Relaxed surfaces of LaCuGe2 (Cmcm)

Miller indices refer to the conventional cell with roughly a = 4.3 Å, b = 17.5 Å, c = 4.2 Å. A slab's termination, or an adsorbate's site, needn't be the most stable one. Unless it was free, the lattice is the bulk crystal's, which may come from another functional.

A (131) slab (8 Cu, 16 Ge and 8 La atoms), relaxed in r2SCAN:
32
Lattice="6.1279 0 0 1.394 9.735 0 0 0 25.2895" pbc="T T F"
Cu 5.413 4.211 8.284
Ge 7.023 8.281 8.302
Ge 1.075 2.535 8.541
Ge 3.668 2.545 8.519
La 2.295 5.511 8.524
Ge 5.276 6.586 8.664
La 3.791 9.394 8.791
Cu 5.446 0.829 9.125
Cu 2.396 2.957 10.661
Ge 3.968 7.012 10.971
Ge 0.778 1.212 11.216
Ge 4.107 1.254 11.239
La 5.451 4.135 11.171
La 6.953 8.069 11.461
Ge 2.342 5.17 11.591
Cu 3.904 9.255 11.947
Cu 5.564 1.544 13.343
Ge 0.998 5.629 13.699
La 2.515 2.73 13.829
La 4.017 6.664 14.118
Ge 5.361 9.545 14.05
Ge 2.562 9.587 14.073
Ge 5.5 3.786 14.319
Cu 7.072 7.842 14.629
Cu 2.628 0.235 16.165
La 5.677 1.405 16.498
Ge 4.192 4.213 16.626
Ge 2.265 8.264 16.748
La 1.045 5.288 16.766
Ge 5.8 8.253 16.771
Ge 2.445 2.518 16.987
Cu 4.055 6.588 17.006
